Relaxed point defects in LaPt (P63/mmc)

Each is one defect in a periodic cell, named by the atoms that it adds and removes. Nearby atoms may have rearranged, and its site needn't be the most stable one. Unless it was free, the lattice is the bulk crystal's, which may come from another functional.

One La vacancy (La23Pt24), relaxed in PBEsol:
47
Lattice="9.1766 0 -5.6315 -4.5883 7.9472 -5.6315 4.5883 7.9472 5.6315" pbc="T T T"
Pt 4.584 7.817 -8.516
Pt 6.886 3.928 -8.386
La 2.382 9.32 -7.243
La 6.797 9.324 -7.243
La 4.543 5.272 -7.039
Pt 9.149 7.93 -5.651
Pt -0.001 7.98 -5.651
Pt 4.551 7.972 -5.693
Pt 6.879 11.876 -5.693
Pt 6.768 4.035 -5.562
Pt 9.181 15.764 -5.562
La 6.82 6.71 -4.274
La 0.107 10.607 -4.274
La 4.588 10.596 -4.26
La 6.838 14.472 -4.274
La 4.481 2.66 -4.173
La -2.25 6.525 -4.173
La 2.242 6.653 -4.224
La 9.177 10.536 -4.224
Pt 6.772 4.042 -2.885
Pt 4.589 0.032 -2.796
Pt 2.253 3.993 -2.755
Pt -0.029 7.932 -2.796
Pt 9.204 7.93 -2.796
Pt 4.562 7.984 -2.831
Pt 2.339 11.925 -2.831
Pt 6.864 11.879 -2.831
La 9.175 5.198 -1.612
La 4.588 5.35 -1.408
La 2.28 9.263 -1.408
La 6.897 9.263 -1.408
La 0.045 13.219 -1.408
La 4.588 13.262 -1.408
La 2.206 1.373 -1.204
La 0.002 5.198 -1.204
La 11.557 9.324 -1.204
Pt 6.923 3.993 -0.061
Pt 9.205 7.932 -0.019
Pt 4.615 7.984 0.015
Pt 2.313 11.879 0.015
Pt 6.837 11.925 0.015
Pt 2.405 4.042 0.069
La 6.935 6.653 1.408
La 4.588 10.596 1.444
La 2.357 6.71 1.458
Pt 2.409 4.035 2.747
Pt 4.626 7.972 2.877

One Pt vacancy (La24Pt23), relaxed in PBEsol:
47
Lattice="9.1766 0 -5.6315 -4.5883 7.9472 -5.6315 4.5883 7.9472 5.6315" pbc="T T T"
Pt 4.588 7.947 -8.422
La 4.594 5.301 -7.021
La 2.294 9.265 -7.021
La 6.877 9.276 -7.021
Pt 6.912 3.942 -5.628
Pt 2.294 3.974 -5.631
Pt -0.042 7.938 -5.628
Pt 4.588 7.947 -5.585
Pt 6.895 11.962 -5.628
La 4.619 2.64 -4.237
La 9.183 2.622 -4.175
La -2.321 6.631 -4.175
La 2.277 6.615 -4.218
La 6.898 6.612 -4.218
La -0.023 10.574 -4.237
La 4.59 10.615 -4.218
La 9.169 10.627 -4.237
La 6.903 14.589 -4.175
Pt 4.588 0 -2.816
Pt 2.299 3.944 -2.825
Pt -2.294 3.974 -2.816
Pt 6.911 3.963 -2.806
Pt -0.023 7.928 -2.806
Pt 4.588 7.947 -2.816
Pt 9.2 7.966 -2.825
Pt 2.266 11.931 -2.825
Pt 6.877 11.95 -2.806
La 2.274 1.306 -1.457
La 11.497 9.263 -1.457
La -0.006 13.273 -1.457
La 0.007 5.267 -1.394
La 4.587 5.28 -1.414
La 9.2 5.32 -1.394
La 2.279 9.282 -1.414
La 6.899 9.28 -1.414
La 4.558 13.255 -1.394
Pt 2.282 3.933 -0.004
Pt 6.882 3.974 0
Pt 0 7.947 0
Pt 4.588 7.947 -0.047
Pt 9.218 7.957 -0.004
Pt 2.265 11.952 -0.004
La 2.3 6.619 1.39
La 6.883 6.629 1.39
La 4.582 10.593 1.39
Pt 2.294 3.974 2.816
Pt 4.588 7.947 2.79
